Relaxed surfaces of Ba3ZnB5PO14 (Pmn21)

Miller indices refer to the conventional cell with roughly a = 10.5 Å, b = 7.2 Å, c = 8.3 Å. A slab's termination, or an adsorbate's site, needn't be the most stable one. Unless it was free, the lattice is the bulk crystal's, which may come from another functional.

A (100) slab with H added as an adsorbate (10 B, 6 Ba, 1 H, 28 O, 2 P and 2 Zn atoms, net moment 0.7 μB), relaxed in RPBE with the first 40 atoms held:
49
Lattice="7.2764 0 0 0 8.4612 0 0 0 28.2764" pbc="T T F"
O 6.923 6.95 7.084
Ba 4.459 6.303 7.512
B 0.305 6.041 7.803
O 6.852 4.718 7.886
O 1.437 6.167 8.569
O 5.061 3.77 9.032
O 5 8.264 9.015
B 6.382 4.201 9.051
Ba 0.197 0.01 10.252
O 2.803 0.401 10.252
O 2.992 3.56 10.252
B 4.357 3.678 10.252
O 7.085 4.223 10.252
Zn 1.732 5.09 10.252
O 3.789 6.434 10.252
P 4.087 7.961 10.252
O 5.044 3.653 11.469
B 6.55 3.778 11.55
O 4.909 8.298 11.547
O 1.356 6.213 11.846
O 7.185 2.469 11.923
O 6.771 4.806 12.633
Ba 3.206 1.825 12.706
B 0.369 5.909 12.725
O 0.505 0.576 13.143
B 6.907 1.678 13.051
Ba 4.071 6.055 13.07
O 5.92 1.982 13.931
O 0.092 6.7 13.853
O 2.367 4.068 14.229
B 0.726 8.009 14.226
O 2.233 7.884 14.308
Zn 5.544 0.86 15.525
O 3.488 2.203 15.525
P 3.189 3.73 15.525
Ba 7.079 4.241 15.525
O 4.473 4.631 15.525
O 4.284 7.791 15.525
B 2.919 7.908 15.525
O 0.192 8.454 15.525
B 0.933 0.045 16.698
O 2.223 8.029 16.744
O 2.261 3.987 16.776
O 5.739 1.823 17.327
O 0.53 0.65 17.865
B 6.79 1.606 18.147
Ba 3.146 2.076 18.307
O 7.132 2.328 19.289
H 6.423 2.96 19.558

A (100) slab with H added as an adsorbate (10 B, 6 Ba, 1 H, 28 O, 2 P and 2 Zn atoms), relaxed in RPBE with the first 40 atoms held:
49
Lattice="7.2764 0 0 0 8.4612 0 0 0 28.2764" pbc="T T F"
O 6.923 6.95 7.084
Ba 4.459 6.303 7.512
B 0.305 6.041 7.803
O 6.852 4.718 7.886
O 1.437 6.167 8.569
O 5.061 3.77 9.032
O 5 8.264 9.015
B 6.382 4.201 9.051
Ba 0.197 0.01 10.252
O 2.803 0.401 10.252
O 2.992 3.56 10.252
B 4.357 3.678 10.252
O 7.085 4.223 10.252
Zn 1.732 5.09 10.252
O 3.789 6.434 10.252
P 4.087 7.961 10.252
O 5.044 3.653 11.469
B 6.55 3.778 11.55
O 4.909 8.298 11.547
O 1.356 6.213 11.846
O 7.185 2.469 11.923
O 6.771 4.806 12.633
Ba 3.206 1.825 12.706
B 0.369 5.909 12.725
O 0.505 0.576 13.143
B 6.907 1.678 13.051
Ba 4.071 6.055 13.07
O 5.92 1.982 13.931
O 0.092 6.7 13.853
O 2.367 4.068 14.229
B 0.726 8.009 14.226
O 2.233 7.884 14.308
Zn 5.544 0.86 15.525
O 3.488 2.203 15.525
P 3.189 3.73 15.525
Ba 7.079 4.241 15.525
O 4.473 4.631 15.525
O 4.284 7.791 15.525
B 2.919 7.908 15.525
O 0.192 8.454 15.525
B 0.898 0 16.721
O 2.281 3.97 16.789
O 2.227 8.095 16.75
O 5.886 1.961 17.213
O 0.393 0.455 17.927
B 6.505 1.222 18.166
Ba 3.308 2.021 18.255
O 5.906 1.149 19.432
H 6.394 0.599 20.074

A (100) slab (10 B, 6 Ba, 28 O, 2 P and 2 Zn atoms), relaxed in RPBE with the first 40 atoms held:
48
Lattice="7.2764 0 0 0 8.4612 0 0 0 28.2764" pbc="T T F"
O 6.923 6.95 7.084
Ba 4.459 6.303 7.512
B 0.305 6.041 7.803
O 6.852 4.718 7.886
O 1.437 6.167 8.569
O 5.061 3.77 9.032
O 5 8.264 9.015
B 6.382 4.201 9.051
Ba 0.197 0.01 10.252
O 2.803 0.401 10.252
O 2.992 3.56 10.252
B 4.357 3.678 10.252
O 7.085 4.223 10.252
Zn 1.732 5.09 10.252
O 3.789 6.434 10.252
P 4.087 7.961 10.252
O 5.044 3.653 11.469
B 6.55 3.778 11.55
O 4.909 8.298 11.547
O 1.356 6.213 11.846
O 7.185 2.469 11.923
O 6.771 4.806 12.633
Ba 3.206 1.825 12.706
B 0.369 5.909 12.725
O 0.505 0.576 13.143
B 6.907 1.678 13.051
Ba 4.071 6.055 13.07
O 5.92 1.982 13.931
O 0.092 6.7 13.853
O 2.367 4.068 14.229
B 0.726 8.009 14.226
O 2.233 7.884 14.308
Zn 5.544 0.86 15.525
O 3.488 2.203 15.525
P 3.189 3.73 15.525
Ba 7.079 4.241 15.525
O 4.473 4.631 15.525
O 4.284 7.791 15.525
B 2.919 7.908 15.525
O 0.192 8.454 15.525
O 2.215 7.999 16.744
B 0.895 8.43 16.725
O 2.275 4.033 16.762
O 5.84 1.937 17.208
O 0.425 0.487 17.89
B 6.971 1.809 17.975
Ba 2.817 2.072 18.265
O 0.353 2.717 18.698

A (110) slab (20 B, 12 Ba, 56 O, 4 P and 4 Zn atoms), relaxed in RPBE:
96
Lattice="8.4612 0 0 0 12.8133 0 0 0 28.9002" pbc="T T F"
O 6.085 9.37 8.222
O 4.441 11.223 8.28
B 5.646 10.665 8.425
Ba 1.738 4.64 8.672
Zn 5.241 7.878 8.832
O 6.727 11.596 8.867
O 0.563 7.061 9.255
O 3.681 6.945 9.438
O 2.106 2.284 9.693
Ba 4.264 0.376 9.787
B 7.582 11.761 9.904
O 8.334 0.092 10.048
O 6.51 6.848 9.993
O 8.197 4.919 10.29
P 8.003 6.476 10.27
O 3.647 4.795 10.485
B 3.776 6.168 10.586
O 6.676 1.483 11.034
B 1.74 2.409 10.984
Ba 1.908 8.825 10.983
O 7.685 10.804 10.987
B 8.022 0.869 11.244
O 4.762 2.809 11.282
O 4.192 10.416 11.322
O 0.606 1.849 11.628
B 3.786 3.842 11.67
O 8.32 7.044 11.713
O 3.762 6.8 11.832
B 5.91 2.293 11.879
O 2.444 3.207 11.936
Ba 6.131 8.619 12.308
B 7.902 11.351 12.291
O 7.966 12.721 12.478
P 3.801 11.149 12.645
O 4.149 12.681 12.615
O 2.253 11.03 12.825
Ba 8.405 4.38 12.945
O 4.225 4.62 12.857
B 3.798 5.993 13.124
O 6.285 2.503 13.18
O 7.864 10.491 13.352
O 2.451 5.967 13.796
O 1.979 8.343 13.798
O 4.645 10.51 13.81
O 4.782 6.753 13.976
Ba 1.858 0.713 14.119
B 1.658 7.077 14.145
Zn 5.177 3.538 14.431
Zn 0.946 9.9 14.469
B 5.889 6.362 14.755
Ba 6.089 12.726 14.781
O 0.552 6.686 14.924
O 0.414 2.929 15.09
O 6.209 5.096 15.103
O 6.681 7.472 15.104
O 3.634 2.947 15.549
O 2.054 10.935 15.721
B 8.028 7.445 15.776
O 8.456 8.818 16.044
Ba 4.175 9.059 15.956
O 6.483 2.409 16.075
O 8.379 0.757 16.285
P 8.031 2.289 16.255
O 3.736 0.717 16.422
B 3.672 2.087 16.609
Ba 1.901 4.82 16.592
O 6.675 10.232 16.965
B 1.679 11.146 17.022
O 7.993 6.638 17.068
O 4.089 6.395 17.187
B 8.016 9.597 17.23
O 4.836 11.59 17.272
O 8.422 3.022 17.578
O 0.532 10.629 17.618
B 3.791 12.57 17.657
O 3.454 2.634 17.913
Ba 6.139 4.613 17.917
B 5.971 11.03 17.917
O 2.446 11.956 17.866
B 8.007 7.271 18.314
O 7.878 8.643 18.415
P 3.772 6.962 18.63
O 3.966 8.52 18.61
O 4.103 0.534 18.853
O 2.28 6.591 18.907
B 3.351 1.678 18.997
Ba 0.034 0.249 19.113
O 6.336 11.154 19.207
O 7.912 6.493 19.462
O 4.794 6.378 19.646
O 2.496 1.843 20.033
Zn 1.011 5.561 20.068
Ba 5.968 8.799 20.228
B 1.416 2.774 20.476
O 0.211 2.215 20.62
O 1.854 4.069 20.678

A (101) slab (20 B, 12 Ba, 56 O, 4 P and 4 Zn atoms), relaxed in r2SCAN with the first 44 atoms held:
96
Lattice="7.0827 0 0 0 13.2358 0 0 0 27.5357" pbc="T T F"
O 2.258 4.473 11.35
O 4.825 11.091 11.35
O 5.739 1.009 11.603
O 1.344 7.627 11.603
B 6.712 0.133 11.898
P 3.071 3.269 11.885
B 0.371 6.751 11.898
P 4.011 9.887 11.885
Ba 3.997 6.558 12.185
Ba 3.086 13.175 12.185
Ba 6.88 3.594 12.296
Ba 0.203 10.212 12.296
O 4.324 3.827 12.59
O 2.758 10.445 12.59
O 2.258 2.472 12.936
O 4.825 9.09 12.936
O 0.086 6.34 13.192
O 6.996 12.958 13.192
O 4.88 0.131 14.343
O 2.202 6.748 14.343
B 6.367 0.271 14.408
B 0.716 6.889 14.408
O 6.589 1.731 14.494
O 0.494 8.349 14.494
O 4.232 5.728 14.988
O 2.851 12.346 14.988
B 2.885 5.817 15.1
B 4.198 12.435 15.1
Ba 3.997 2.811 15.156
O 0.086 3.841 15.174
Ba 3.086 9.428 15.156
O 6.996 10.459 15.174
B 0.371 2.487 15.278
B 6.712 9.105 15.278
O 0.207 6.2 15.583
O 6.876 12.818 15.583
O 2.202 4.868 15.834
O 4.88 11.486 15.834
B 0.716 4.899 15.986
B 6.367 11.517 15.986
O 1.344 1.999 16.064
O 5.739 8.617 16.064
Zn 1.704 0.082 16.214
Zn 5.379 6.7 16.214
O 2.242 1.614 8.007
O 4.841 8.232 8.007
O 0.542 3.145 8.058
O 6.541 9.763 8.058
B 0.928 1.867 8.357
B 6.154 8.485 8.357
O 4.236 0.424 8.626
O 2.847 7.042 8.626
B 2.909 0.569 8.658
B 6.656 3.948 8.713
B 4.174 7.187 8.658
B 0.426 10.566 8.713
Ba 2.946 4.354 8.795
O 0 5.243 8.795
Ba 4.136 10.972 8.795
O 0 11.861 8.795
O 0.163 0.993 9.045
O 6.92 7.611 9.045
O 5.537 3.439 9.227
O 1.546 10.057 9.227
O 4.934 6.239 9.304
O 2.148 12.857 9.304
B 6.397 6.294 9.535
B 0.686 12.911 9.535
Zn 5.235 1.596 9.824
Zn 1.847 8.214 9.824
O 3.377 2.36 10.656
O 3.706 8.978 10.656
O 6.589 6.159 10.961
O 0.494 12.777 10.961
O 3.64 0.83 17.029
O 3.442 7.448 17.029
O 0.524 4.641 17.389
O 6.559 11.259 17.389
O 4.895 2.912 17.578
O 2.188 9.53 17.578
O 5.694 6.009 18.007
O 1.389 12.627 18.007
P 4.061 1.756 18.216
P 3.022 8.374 18.216
B 6.652 5.077 18.367
B 0.43 11.695 18.367
Ba 3.208 5.086 18.626
Ba 3.875 11.704 18.626
Ba 0.251 2.121 18.805
Ba 6.832 8.739 18.805
O 2.856 2.403 18.912
O 4.226 9.021 18.912
O 4.921 0.917 19.164
O 2.162 7.534 19.164
O 6.781 4.51 19.562
O 0.301 11.128 19.562

A (121) slab (40 B, 24 Ba, 112 O, 8 P and 8 Zn atoms), relaxed in r2SCAN with the first 83 atoms held:
192
Lattice="13.2358 0 0 -3.0205 14.7047 0 0 0 29.6296" pbc="T T F"
Ba 10.276 4.998 12.193
O 3.837 8.311 12.419
O 2.545 13.861 12.446
O 8.216 0.76 12.534
O 3.467 2.681 12.458
Ba -1.507 12.375 12.467
Ba 5.111 12.571 12.823
B 8.572 13 12.778
Zn 10.133 0.802 12.922
P 0.329 5.707 12.859
Ba 3.658 5.437 12.991
Zn 8.623 8.219 13.039
B 1.816 10.277 13.035
O 2.365 11.646 13.001
O 5.347 1.375 13.176
O 8.983 11.729 13.153
O 11.105 2.429 13.337
O -0.876 6.568 13.314
O 6.706 8.523 13.282
O 0.356 10.309 13.271
B 4.398 2.347 13.42
O 6.388 5.24 13.473
O 7.696 13.728 13.489
Ba 0.787 2.395 13.623
B 3.806 8.894 13.795
B 6.218 9.681 13.757
O 2.505 9.493 14.047
O 4.864 9.909 13.955
O 1.125 5.178 14.078
O -1.753 9.992 14.107
O 6.974 10.784 14.136
O 9.206 6.787 14.237
O -2.386 14.39 14.168
B 8.434 10.966 14.29
Ba 7.405 2.834 14.422
O 9.123 9.692 14.409
B -0.4 10.038 14.406
O 4.487 3.094 14.547
B 11.016 2.979 14.571
O 4.056 7.739 14.684
O 10.085 3.971 14.805
O 2.772 0.794 14.854
O -0.385 13 14.932
B 10.424 9.584 15.05
O 9.39 0.937 15.113
P -1.181 14.312 15.139
B 10.083 6.996 15.232
O 4.878 13.544 15.204
Ba 2.148 14.056 15.296
O 11.965 2.665 15.523
O 10.674 8.214 15.549
Ba 6.621 6.729 15.571
O 0.088 9.818 15.638
O 8.575 11.74 15.561
Ba 0.003 6.924 15.926
B 3.465 7.353 15.882
P 8.457 0.06 15.962
Zn 2.005 9.86 16.025
Zn 3.515 2.572 16.142
B 9.944 4.63 16.139
O 10.493 5.999 16.105
Ba 8.765 14.495 16.094
O 3.875 6.082 16.256
O 10.455 10.433 16.279
O 7.252 0.921 16.417
O 1.598 2.877 16.385
O 8.484 4.662 16.375
O 2.977 11.487 16.44
B 9.506 11.405 16.524
O 2.588 8.081 16.592
O -1.74 14.298 16.576
Ba 5.895 11.453 16.727
B 11.934 3.248 16.898
B 1.111 4.034 16.86
O -0.243 4.263 17.059
O 10.633 3.846 17.151
O 6.375 4.346 17.21
O 1.866 5.138 17.24
O 6.233 14.236 17.181
O 4.099 1.14 17.34
O 5.742 8.743 17.272
B 3.326 5.32 17.393
O 4.015 4.045 17.513
O 11.001 10.656 7.878
O 11.459 7.262 8.229
O 8.851 3.943 8.516
O 0.06 11.649 8.547
O 4.276 4.541 8.603
B -0.556 7.746 8.668
O -0.294 9.158 8.744
O 11.074 4.885 8.809
P -1.077 10.621 8.806
B 10.049 3.862 8.944
B 10.82 6.26 8.942
O 6.704 12.118 8.899
O 5.09 10.131 8.976
O 0.316 6.886 9.199
Ba 2.575 10.655 9.2
Ba 6.445 3.356 9.327
Ba 0.217 3.666 9.621
B 3.544 4.041 9.57
O 8.419 8.384 9.559
Ba 8.86 10.893 9.589
O 10.634 2.717 9.674
P 5.68 11.357 9.727
Zn 0.172 13.244 9.815
Zn 2.025 6.54 10.037
O 10.021 6.61 9.973
O 3.838 2.734 10.055
B 9.952 1.643 10.213
O 2.453 4.694 10.197
O 3.045 8.138 10.21
O 4.462 12.2 10.203
O -1.449 14.066 10.181
O 8.604 1.563 10.291
B 9.345 7.849 10.341
O -1.516 10.763 10.282
O 13 0.85 10.537
Ba 5.985 8.094 10.522
B 1.177 0.576 10.558
O 10.678 0.575 10.818
B 11.965 0.069 10.954
O 6.416 0.987 10.995
O 1.858 1.681 10.957
O 6.421 10.805 10.997
O 1.223 12.352 11.046
O 5.753 5.328 11.077
O 4.047 0.646 11.243
B 3.38 1.924 11.151
B 7.734 1.061 11.322
O 9.835 8.404 11.5
B 2.924 8.655 11.471
O 9.16 13.55 11.574
Ba -0.778 8.589 11.654
O 1.968 9.625 11.69
O 7.756 3.934 11.836
O 7.895 6.429 11.785
B 5.317 0.541 11.924
O -0.208 4.517 12.008
P 6.954 5.246 12.046
O 1.248 6.603 11.996
B 2.01 12.642 12.114
B 7.719 4.381 17.526
B 2.777 12.053 17.649
O 9.545 12.161 17.635
O 12.173 2.102 17.812
Ba -0.73 11.867 17.832
O 1.815 12.997 17.821
O 7.713 7.348 18.005
O 7.923 9.838 18.123
B 5.31 3.941 18.181
O 1.22 9.953 18.196
B 5.007 1.363 18.316
O -0.174 7.769 18.288
P 6.92 8.644 18.305
O 5.601 2.567 18.608
O 3.445 6.084 18.642
Ba 10.341 8.059 18.557
O 3.751 11.844 18.645
Ba 1.734 0.944 18.714
O 8.218 4.138 18.757
B 11.471 1.677 18.945
Zn 10.155 4.196 19.049
O 5.411 0.324 19.11
P 0.309 9.046 19.063
Zn 8.371 11.564 19.118
Ba 7.981 1.306 19.204
B 1.585 13.75 19.212
Ba 3.635 8.727 19.284
O 6.463 11.932 19.255
O 11.991 0.444 19.384
O 5.333 4.796 19.366
O -0.978 9.808 19.409
O 0.217 13.881 19.373
O 10.466 2.315 19.538
O 11.243 5.611 19.549
B 4.394 5.794 19.624
O 6.362 8.615 19.717
B 3.609 12.697 19.766
B 6.089 13.045 19.874
B 8.333 14.036 19.982
O 6.925 14.135 20.12
Ba 0.519 5.996 20.23
O 1.144 8.521 20.238
O 2.382 12.983 20.206
O 4.758 13.302 20.25
O 9.022 12.949 20.274
Ba 7.187 6.27 20.646
O 4.463 6.564 20.701
B 10.874 6.237 20.82
O 9.615 6.786 20.79
O 11.858 6.329 21.71

A (111) slab (30 B, 18 Ba, 84 O, 6 P and 6 Zn atoms), relaxed in r2SCAN with the first 59 atoms held:
144
Lattice="10.8521 0 0 4.6226 11.6782 0 0 0 30.5728" pbc="T T F"
O 3.72 8.341 12.238
O 8.107 4.639 12.452
O 4.879 10.418 12.568
O 12.341 10.726 12.666
B 9.498 4.759 12.927
O 5.59 0.335 12.956
O 10.363 7.512 12.982
O 10.091 3.421 13.14
O 13.135 6.071 13.154
Zn 3.389 0.003 13.598
P 11.561 11.675 13.61
O 8.589 9.817 13.729
O 7.719 1.315 13.839
Ba 5.541 3.024 13.841
B 7.717 8.799 13.803
O 6.332 8.916 13.805
O 4.71 5.675 13.92
O 8.107 7.472 13.917
B 5.449 10.1 13.891
O 11.109 1.573 14.034
O 9.539 5.562 14.139
B 9.498 7.015 14.094
P 3.211 5.509 14.242
B 10.348 2.702 14.302
O 2.929 3.993 14.393
O 6.154 11.257 14.417
Ba 12.684 8.546 14.454
O 4.374 9.686 14.843
O 11.425 10.969 14.974
B 0.826 0.677 15.058
O 3.967 0.972 15.195
O 10.091 7.614 15.31
O 9.95 3.042 15.538
O 2.929 6.261 15.566
O 6.968 4.725 15.757
O 10.603 0.139 15.946
Zn 8.902 4.655 15.891
B 14.791 10.51 15.862
O 1.709 1.431 15.974
Ba 5.541 7.271 16.039
B 3.095 1.5 16.069
Ba 9.473 10.192 16.476
O 5.741 2.914 16.645
B 10.348 7.081 16.568
Ba 8.061 1.115 16.652
B 6.197 4.213 16.745
Ba 12.323 4.212 16.749
O 13.804 10.084 16.685
O 9.95 5.876 17.004
O 3.484 2.174 17.218
O 11.109 7.952 17.334
O 7.719 8.26 17.432
B 4.875 2.293 17.694
O 5.741 5.046 17.748
O 5.59 9.547 17.722
O 5.469 0.955 17.907
O 8.513 3.606 17.921
P 6.939 9.209 18.376
Zn 14.241 9.215 18.364
O 1.724 1.675 8.098
O 10.411 3.096 8.082
O 6.999 8.834 8.369
P 11.713 2.645 8.858
Zn 8.894 2.346 8.959
O 8.719 0.519 9.138
Ba 10.123 5.713 9.088
O 9.356 8.217 9.147
O 12.801 9.889 9.071
B 12.454 11.21 9.066
O 11.058 11.383 9.102
O 4.867 3.925 9.233
O 12.393 3.951 9.325
P 7.834 8.123 9.413
Ba 6.342 11.07 9.411
O 3.287 7.972 9.455
B 5.738 0.774 9.564
O 6.254 2.017 9.645
O 7.52 6.621 9.64
B 13.897 9.245 9.624
B 4.08 4.737 9.82
O 4.491 0.455 10.104
O 11.219 1.908 10.167
B 5.542 3.071 10.311
O 8.643 3.571 10.375
O 14.693 10.052 10.532
O 3.575 5.447 10.712
O 7.562 8.869 10.791
O 11.571 7.181 10.993
B 3.954 1.29 11.107
Zn 13.493 7.149 11.099
O 4.456 2.57 11.195
O 6.365 3.895 11.164
Ba 10.117 9.622 11.202
B 7.751 4.012 11.268
Ba 9.559 0.9 11.826
B 4.14 9.533 11.805
O 2.945 0.871 11.875
Ba 1.71 3.527 11.939
O 10.359 5.376 11.885
Ba 6.155 6.79 11.89
B 10.816 6.67 11.992
B 3.094 6.339 18.52
O 3.983 7.345 18.509
Ba 0.92 0.514 18.576
O 3.439 4.994 18.556
O 12.571 6.475 18.557
O 7.717 10.529 18.614
O 10.963 3.185 18.671
B 11.695 7.662 18.671
B 4.829 4.552 18.831
O 4.88 3.101 18.882
O 11.152 10.855 18.86
P 9.449 3.07 18.996
B 5.705 0.263 19.106
O 9.163 1.567 19.229
O 12.418 8.836 19.172
Ba 8.06 6.141 19.4
O 10.682 7.235 19.656
O 6.778 8.522 19.743
B 11.739 9.943 19.871
O 14.886 10.216 19.883
O 5.235 5.13 20.091
O 5.19 0.569 20.317
O 9.219 3.877 20.299
B 10.17 8.113 20.622
Zn 4.442 2.342 20.681
Ba 11.801 4.652 20.707
O 10.702 9.391 20.736
O 12.672 10.721 20.749
B 14.032 10.725 20.794
O 2.525 2.487 21.059
B 5.931 4.649 21.262
Ba 4.994 7.66 21.253
O 9.114 7.755 21.338
Ba 8.237 10.243 21.374
O 1.465 0.413 21.553
B 1.412 1.846 21.586
O 5.887 3.31 21.582
Ba 8.285 1.88 21.736
O 6.559 5.646 21.893
O 14.633 11.37 21.897
O 11.162 2.498 21.965
B 5.181 11.09 21.996
O 5.671 9.931 22.389

A (110) slab (20 B, 12 Ba, 56 O, 4 P and 4 Zn atoms), relaxed in r2SCAN:
96
Lattice="8.2222 0 0 0 12.5598 0 0 0 28.5756" pbc="T T F"
O 4.294 10.982 8.235
O 6.017 9.259 8.495
B 5.501 10.526 8.499
Ba 1.713 4.641 8.585
Zn 5.064 7.794 8.862
O 6.496 11.532 8.895
O 0.48 6.976 9.173
O 3.503 6.89 9.346
Ba 4.117 0.451 9.713
O 2.062 2.357 9.684
B 7.409 11.625 9.875
O 8.203 0.158 10.024
O 6.253 6.675 9.954
O 7.993 4.853 10.247
P 7.744 6.377 10.205
O 3.534 4.788 10.417
B 3.642 6.143 10.495
Ba 1.798 8.774 10.836
O 7.512 10.653 10.918
O 6.485 1.468 10.954
B 1.697 2.484 10.959
O 4.042 10.381 11.148
B 7.826 0.926 11.192
O 4.642 2.833 11.193
O 0.579 1.928 11.589
B 3.706 3.865 11.591
O 8.074 6.981 11.609
O 3.658 6.789 11.713
B 5.752 2.289 11.79
O 2.391 3.259 11.907
Ba 5.921 8.553 12.145
B 7.703 11.185 12.218
O 7.765 12.538 12.405
O 3.986 0.02 12.461
P 3.656 11.066 12.473
O 4.196 4.653 12.726
O 2.134 10.914 12.67
Ba 8.158 4.433 12.871
B 3.708 5.986 12.992
O 6.123 2.488 13.079
O 7.624 10.334 13.259
O 2.37 5.922 13.614
O 1.977 8.289 13.645
O 4.502 10.424 13.598
O 4.629 6.755 13.853
Ba 1.814 0.871 13.973
B 1.622 7.039 13.964
Zn 5.083 3.588 14.283
Zn 0.972 9.838 14.293
B 5.733 6.387 14.611
Ba 5.925 12.555 14.602
O 0.518 6.671 14.722
O 6.088 5.137 14.931
O 0.391 3.002 14.977
O 6.482 7.504 14.961
O 3.513 3.092 15.317
O 2.012 10.938 15.497
B 7.819 7.44 15.584
Ba 4.047 8.993 15.704
O 0.085 8.773 15.85
O 6.245 2.513 15.906
O 8.097 0.847 16.115
P 7.768 2.36 16.102
O 3.654 0.888 16.171
B 3.591 2.241 16.357
Ba 1.81 4.873 16.43
O 6.502 10.167 16.669
B 1.641 11.137 16.785
O 7.769 6.637 16.863
O 3.963 6.445 16.966
B 7.817 9.561 16.984
O 4.69 11.498 16.987
O 8.153 3.045 17.427
O 0.531 10.593 17.383
B 3.715 12.5 17.384
B 5.808 10.942 17.617
O 2.374 11.958 17.621
O 3.401 2.773 17.657
Ba 5.909 4.652 17.739
B 7.753 7.283 18.08
O 7.645 8.638 18.159
O 3.881 8.573 18.329
P 3.633 7.049 18.37
O 4.092 0.708 18.552
O 2.142 6.751 18.622
B 3.298 1.801 18.701
Ba 0.006 0.416 18.862
O 6.173 11.069 18.892
O 7.614 6.536 19.229
O 4.591 6.45 19.403
O 2.385 1.894 19.68
Zn 0.953 5.632 19.713
Ba 5.824 8.785 19.991
B 1.39 2.9 20.077
O 1.906 4.168 20.081
O 0.183 2.445 20.341

A (102) slab (30 B, 18 Ba, 84 O, 6 P and 6 Zn atoms), relaxed in r2SCAN with the first 78 atoms held:
144
Lattice="7.0827 0 0 0 22.3145 0 0 0 30.4761" pbc="T T F"
B 4.198 4.346 12.177
P 4.011 15.507 12.185
O 0.494 18.535 12.157
O 6.589 6.945 12.328
O 0.086 11.734 12.413
O 4.88 3.225 12.606
Ba 0.203 15.7 12.673
O 3.394 21.289 12.7
B 6.367 3.212 12.76
O 6.876 4.573 12.75
O 4.825 14.441 12.961
O 2.758 15.838 13.021
B 6.712 18.837 13.203
O 5.739 19.761 13.173
B 0.371 7.442 13.297
Ba 3.997 7.788 13.273
Ba 3.086 18.569 13.423
Zn 1.704 4.87 13.499
O 0.086 8.769 13.588
O 2.202 11.792 13.633
B 0.716 11.908 13.736
O 2.258 0.836 13.931
O 1.344 6.748 13.909
O 4.232 10.63 13.955
O 6.589 2.556 14.068
B 2.885 10.682 14.088
P 3.071 21.843 14.096
O 0.494 13.281 14.239
O 6.996 18.07 14.324
O 2.202 9.562 14.517
O 3.689 5.311 14.611
Ba 6.88 22.036 14.584
B 0.716 9.548 14.671
O 0.207 10.909 14.661
O 2.258 20.777 14.872
O 4.324 22.174 14.932
B 0.371 2.858 15.114
O 1.344 3.782 15.084
B 6.712 13.778 15.208
Ba 3.086 14.124 15.184
Ba 3.997 2.59 15.333
Zn 5.379 11.206 15.41
O 6.996 15.105 15.499
O 4.88 18.128 15.544
B 6.367 18.244 15.647
O 4.825 7.172 15.842
O 5.739 13.084 15.82
O 2.851 16.966 15.866
P 4.011 5.864 16.007
O 0.494 8.892 15.979
B 4.198 17.018 15.999
O 0.086 2.091 16.235
O 6.589 19.618 16.15
O 4.88 15.898 16.428
Ba 0.203 6.057 16.495
O 3.394 11.647 16.522
B 6.367 15.884 16.582
O 6.876 17.245 16.572
O 4.825 4.798 16.783
O 2.758 6.196 16.843
B 6.712 9.194 17.025
O 5.739 10.118 16.995
B 0.371 20.114 17.119
Ba 3.997 20.46 17.095
Ba 3.086 8.926 17.244
Zn 1.704 17.542 17.321
O 0.086 21.441 17.41
O 2.202 2.15 17.455
B 0.716 2.266 17.557
O 1.344 19.421 17.73
O 4.232 0.987 17.777
O 2.258 13.508 17.753
B 2.885 1.04 17.91
P 3.071 12.2 17.918
O 6.589 15.228 17.89
O 0.494 3.639 18.061
O 6.996 8.427 18.146
O 2.202 22.234 18.339
O 4.865 15.017 7.863
O 2.796 13.862 8.134
B 4.096 13.874 8.228
B 6.113 15.211 8.375
O 6.541 16.495 8.469
O 4.852 12.817 8.795
O 6.818 14.17 8.953
B 6.109 13.019 9.289
B 0.39 17.05 9.402
Ba 4.099 17.479 9.513
Zn 1.942 14.463 9.727
O 1.461 16.376 9.826
O 7.055 18.279 9.819
O 2.245 21.409 10.005
O 6.561 12.171 10.235
O 4.221 20.045 10.198
B 2.896 20.205 10.272
B 0.93 21.549 10.411
O 0.556 0.544 10.535
O 2.124 19.094 10.562
O 3.721 14.936 10.767
B 0.666 19.091 10.826
O 0.151 20.493 10.751
O 1.486 13.214 11.123
B 6.623 1.172 11.31
B 0.445 12.388 11.29
Ba 2.925 1.601 11.531
O 5.501 0.524 11.632
O 7.001 2.43 11.689
Zn 5.209 20.897 11.68
O 4.896 5.493 11.799
Ba 4.216 12.176 11.847
O 4.832 16.799 11.949
O 2.865 4.257 12.022
B 6.179 5.642 12.273
O 3.661 17.989 18.303
O 0.198 1.261 18.461
B 0.724 22.223 18.54
O 2.234 11.11 18.601
Ba 6.911 12.359 18.717
O 4.33 12.581 18.707
O 1.432 16.347 18.842
B 6.622 4.26 18.931
B 0.453 15.38 18.95
O 6.737 5.571 18.993
Ba 3.069 4.369 19.196
Ba 3.945 15.292 19.214
Zn 5.368 1.571 19.274
O 4.912 19.833 19.424
O 5.695 3.469 19.598
P 4.077 18.548 19.705
O 0.53 21.553 19.792
O 0.284 14.529 19.963
O 3.361 1.954 20.287
O 4.939 17.474 20.379
Ba 0.262 18.736 20.38
O 2.869 18.959 20.554
O 5.737 0.402 20.794
B 6.656 21.675 20.844
Ba 3.23 21.616 21.092
O 2.013 3.703 21.456
P 2.896 2.452 21.72
O 6.718 20.757 21.798
Ba 6.655 2.605 22.049
O 1.998 1.337 22.302
O 4.128 2.75 22.556

A (100) slab (10 B, 6 Ba, 28 O, 2 P and 2 Zn atoms), relaxed in r2SCAN with the first 16 atoms held:
48
Lattice="7.0827 0 0 0 8.2222 0 0 0 28.1687" pbc="T T F"
O 4.88 3.559 12.691
B 6.367 3.697 12.761
O 4.825 8.022 12.768
O 6.996 2.403 13.086
O 1.344 6.068 13.087
Ba 3.086 1.749 13.882
O 6.589 4.671 13.852
B 0.371 5.755 13.957
B 6.712 1.644 14.212
O 0.494 0.56 14.317
Ba 3.997 5.86 14.287
O 5.739 1.957 15.082
O 0.086 6.514 15.083
O 2.258 3.911 15.401
B 0.716 7.808 15.408
O 2.202 7.67 15.478
Ba 4.243 6.172 8.836
O 6.77 7.022 8.862
O 6.592 4.697 9.159
B 0.344 5.916 9.18
O 1.619 5.809 9.632
O 4.625 0.021 10.265
O 4.818 3.744 10.313
B 6.138 4.155 10.321
Ba 0.099 0.093 11.324
O 3.728 6.233 11.429
B 4.129 3.583 11.535
O 6.891 4.155 11.46
Zn 1.851 5.11 11.451
P 3.913 7.78 11.539
O 2.81 3.451 11.628
O 2.587 0.278 11.742
O 4.495 4.389 16.427
O 4.272 7.563 16.541
P 3.169 3.669 16.629
B 2.954 7.694 16.634
O 0.192 0.044 16.709
Zn 5.231 0.999 16.718
O 3.354 2.122 16.74
Ba 6.984 4.204 16.845
B 0.945 0.044 17.848
O 2.457 4.133 17.903
O 2.265 7.855 17.856
O 5.464 1.698 18.537
O 0.491 0.586 19.01
B 6.739 1.805 18.989
Ba 2.839 2.061 19.333
O 0.313 2.911 19.307
